Relaxed surfaces of MgO3Li4 (P2/c)

Miller indices refer to the conventional cell with roughly a = 7.3 Å, b = 4.6 Å, c = 9.3 Å, beta = 108.4°. A slab's termination, or an adsorbate's site, needn't be the most stable one. Unless it was free, the lattice is the bulk crystal's, which may come from another functional.

A (112) slab (48 Li, 12 Mg and 36 O atoms), relaxed in RPBE:
96
Lattice="8.9079 0 0 2.4579 13.1099 0 0 0 21.538" pbc="T T F"
Li 10.768 9.995 7.183
Li 8.702 0.106 7.252
Li 6.258 2.171 7.298
Li 5.218 10.716 7.48
Li 9.399 3.177 7.571
Li 3.56 4.573 7.593
Li 7.615 8.858 7.585
Mg 8.058 11.998 7.63
Li 1.354 6.588 7.662
Mg 4.246 7.583 7.683
O 3.114 11.417 7.82
O 6.875 0.337 7.941
O 4.506 2.81 7.935
O 8.956 10.295 7.935
O 1.669 4.665 8.05
O 2.484 8.257 7.999
O 6.192 12.284 8.028
O 0.997 1.444 8.137
O 8.399 7.117 8.074
O 5.624 8.923 8.055
O 7.558 3.513 8.177
Li 8.522 5.186 8.173
O 4.954 5.88 8.202
Li 2.657 2.62 8.453
Li 6.565 6.936 8.462
Mg 4.338 12.856 8.575
Li 9.61 8.541 8.671
Li 4.718 1.159 8.841
Li 8.043 1.739 8.806
Mg 5.743 4.107 8.765
Li 3.369 9.875 8.92
Li 10.347 11.654 8.858
Li 8.568 10.271 9.932
Li 8.368 7.01 9.978
Li 6.375 12.163 9.965
Mg 1.772 4.707 10.071
Li 2.658 7.791 10.089
Mg 5.681 9.053 10.09
Li 6.816 0.272 10.167
Li 1.038 1.772 10.2
Li 7.867 3.64 10.281
Li 4.876 6.097 10.294
O 4.486 12.889 10.587
O 5.005 0.591 10.701
O 9.551 8.504 10.66
O 8.066 1.66 10.767
O 2.504 2.933 10.769
O 5.85 4.206 10.771
O 8.911 5.276 10.837
O 6.455 7.353 10.77
O 3.733 9.488 10.769
O 9.918 11.623 10.768
O 6.822 10.473 10.878
O 2.98 6.087 10.951
Li 2.59 12.879 11.244
Li 6.049 2.226 11.257
Li 3.97 4.094 11.338
Li 7.1 5.595 11.371
Mg 10.692 9.923 11.448
Li 4.807 11.185 11.449
Mg 3.236 1.159 11.467
Li 9.998 6.813 11.573
Li 7.805 8.705 11.606
Li 8.005 11.966 11.56
Li 4.096 9.101 12.618
Li 5.872 4.128 12.732
Li 9.197 4.707 12.697
Li 6.027 7.322 12.68
Mg 8.173 1.759 12.773
Li 6.763 10.435 12.867
Mg 3.127 6.12 12.963
Li 2.351 3.246 13.085
Li 9.809 12.04 13.076
O 2.511 13.096 13.336
Li 5.393 0.68 13.365
O 6.357 2.353 13.361
O 4.011 4.422 13.401
O 3.339 1.201 13.488
O 1.273 6.692 13.51
O 10.75 10.053 13.483
O 4.982 10.719 13.539
O 7.975 11.859 13.464
O 9.41 3.056 13.603
O 7.04 5.529 13.597
O 7.417 8.681 13.603
O 4.352 7.559 13.718
Li 1.447 1.294 13.945
Mg 8.315 6.978 13.908
Mg 3.219 11.393 13.855
Li 6.111 12.388 13.876
Li 4.516 2.689 13.967
Li 8.759 10.118 13.953
Li 2.248 8.26 14.058
Li 7.657 3.695 14.24
Li 5.214 5.761 14.286
Li 5.605 8.982 14.355

A (112) slab with H added as an adsorbate (1 H, 48 Li, 12 Mg and 36 O atoms), relaxed in RPBE with the first 54 atoms held:
97
Lattice="8.9079 0 0 2.4579 13.1099 0 0 0 21.538" pbc="T T F"
Li 10.768 9.995 5.933
Li 8.702 0.106 6.002
Li 6.258 2.171 6.048
Li 5.218 10.716 6.23
Li 9.399 3.177 6.321
Li 3.56 4.573 6.343
Li 7.615 8.858 6.335
Li 1.354 6.588 6.412
Mg 4.246 7.583 6.433
Mg 8.058 11.998 6.38
O 3.114 11.417 6.57
O 6.875 0.337 6.691
O 4.506 2.81 6.685
O 2.484 8.257 6.749
O 8.956 10.295 6.685
O 1.669 4.665 6.8
O 8.399 7.117 6.824
O 5.624 8.923 6.805
O 6.192 12.284 6.778
O 0.997 1.444 6.887
O 7.558 3.513 6.927
Li 8.522 5.186 6.923
O 4.954 5.88 6.952
Li 2.657 2.62 7.203
Li 6.565 6.936 7.212
Mg 4.338 12.856 7.325
Li 9.61 8.541 7.421
Mg 5.743 4.107 7.515
Li 4.718 1.159 7.591
Li 8.043 1.739 7.556
Li 10.347 11.654 7.608
Li 3.369 9.875 7.67
Li 8.368 7.01 8.728
Li 8.568 10.271 8.682
Li 6.375 12.163 8.715
Mg 1.772 4.707 8.821
Li 2.658 7.791 8.839
Mg 5.681 9.053 8.84
Li 6.816 0.272 8.917
Li 1.038 1.772 8.95
Li 7.867 3.64 9.031
Li 4.876 6.097 9.044
O 4.486 12.889 9.337
O 9.551 8.504 9.41
O 5.005 0.591 9.451
O 8.066 1.66 9.517
O 2.504 2.933 9.519
O 5.85 4.206 9.521
O 6.455 7.353 9.52
O 3.733 9.488 9.519
O 9.918 11.623 9.518
O 8.911 5.276 9.587
O 6.822 10.473 9.628
O 2.98 6.087 9.701
Li 6.033 2.243 9.976
Li 3.97 4.139 10.033
Li 2.605 12.821 9.985
Li 7.094 5.622 10.114
Mg 3.252 1.133 10.175
Mg 10.698 9.914 10.196
Li 4.787 11.175 10.235
Li 9.979 6.845 10.332
Li 8.001 11.939 10.309
Li 7.821 8.693 10.379
Li 5.807 4.169 11.437
Li 6.029 7.373 11.432
Li 4.062 9.101 11.394
Mg 8.117 1.675 11.538
Li 9.12 4.933 11.501
Li 2.474 3.193 11.649
Li 6.746 10.41 11.607
Mg 3.103 6.122 11.718
Li 9.815 11.949 11.809
Li 5.366 0.668 12.069
O 6.369 2.374 12.126
O 3.987 4.401 12.125
O 2.524 13.073 12.09
O 3.354 1.225 12.189
O 10.721 10.034 12.218
O 7.972 11.865 12.206
O 7.047 5.52 12.329
O 10.115 6.617 12.257
O 7.377 8.684 12.342
O 4.96 10.735 12.279
O 9.426 3.092 12.408
O 4.33 7.543 12.46
Li 1.571 0.996 12.601
Li 4.518 2.697 12.746
Mg 3.186 11.334 12.745
Li 6.142 12.319 12.675
Mg 8.274 7.017 12.829
Li 8.717 10.106 12.777
Li 2.179 8.241 12.879
Li 7.365 3.767 13.007
Li 5.2 5.827 13.064
Li 5.575 8.991 13.171
H 0.732 3.246 13.345

A (112) slab with H added as an adsorbate (1 H, 48 Li, 12 Mg and 36 O atoms), relaxed in RPBE with the first 54 atoms held:
97
Lattice="8.9079 0 0 2.4579 13.1099 0 0 0 21.538" pbc="T T F"
Li 10.768 9.995 5.933
Li 8.702 0.106 6.002
Li 6.258 2.171 6.048
Li 5.218 10.716 6.23
Li 9.399 3.177 6.321
Li 3.56 4.573 6.343
Li 7.615 8.858 6.335
Li 1.354 6.588 6.412
Mg 4.246 7.583 6.433
Mg 8.058 11.998 6.38
O 3.114 11.417 6.57
O 6.875 0.337 6.691
O 4.506 2.81 6.685
O 2.484 8.257 6.749
O 8.956 10.295 6.685
O 1.669 4.665 6.8
O 8.399 7.117 6.824
O 5.624 8.923 6.805
O 6.192 12.284 6.778
O 0.997 1.444 6.887
O 7.558 3.513 6.927
Li 8.522 5.186 6.923
O 4.954 5.88 6.952
Li 2.657 2.62 7.203
Li 6.565 6.936 7.212
Mg 4.338 12.856 7.325
Li 9.61 8.541 7.421
Mg 5.743 4.107 7.515
Li 4.718 1.159 7.591
Li 8.043 1.739 7.556
Li 10.347 11.654 7.608
Li 3.369 9.875 7.67
Li 8.368 7.01 8.728
Li 8.568 10.271 8.682
Li 6.375 12.163 8.715
Mg 1.772 4.707 8.821
Li 2.658 7.791 8.839
Mg 5.681 9.053 8.84
Li 6.816 0.272 8.917
Li 1.038 1.772 8.95
Li 7.867 3.64 9.031
Li 4.876 6.097 9.044
O 4.486 12.889 9.337
O 9.551 8.504 9.41
O 5.005 0.591 9.451
O 8.066 1.66 9.517
O 2.504 2.933 9.519
O 5.85 4.206 9.521
O 6.455 7.353 9.52
O 3.733 9.488 9.519
O 9.918 11.623 9.518
O 8.911 5.276 9.587
O 6.822 10.473 9.628
O 2.98 6.087 9.701
Li 6.002 2.254 9.7
Li 2.611 12.796 10.014
Li 3.968 4.131 10.092
Li 7.112 5.626 10.133
Mg 3.204 1.143 10.192
Mg 10.698 9.92 10.208
Li 4.789 11.178 10.242
Li 9.995 6.842 10.331
Li 8.038 11.887 10.295
Li 7.825 8.706 10.365
Li 9.224 4.819 11.45
Li 6.028 7.42 11.422
Li 4.06 9.127 11.406
Mg 8.279 1.752 11.487
Li 5.874 4.196 11.552
Li 6.742 10.422 11.609
Li 2.309 3.245 11.678
Mg 3.137 6.135 11.724
Li 5.232 0.599 11.876
Li 9.823 12.003 11.866
O 4.038 4.406 12.128
O 2.526 13.1 12.094
O 3.355 1.209 12.2
O 10.736 10.061 12.229
O 7.961 11.871 12.192
O 9.428 3.09 12.327
O 1.257 6.657 12.252
O 7.393 8.685 12.331
O 4.962 10.728 12.271
O 6.416 2.238 12.426
O 7.09 5.498 12.382
O 4.365 7.553 12.467
Mg 8.315 7.018 12.749
Li 6.095 12.323 12.712
Li 1.492 1.26 12.75
Li 4.329 2.705 12.82
Li 8.731 10.119 12.76
Mg 3.206 11.381 12.761
Li 2.204 8.27 12.88
Li 7.916 3.896 13.115
Li 5.245 5.858 13.09
Li 5.58 9.009 13.174
H 6.586 1.815 13.289
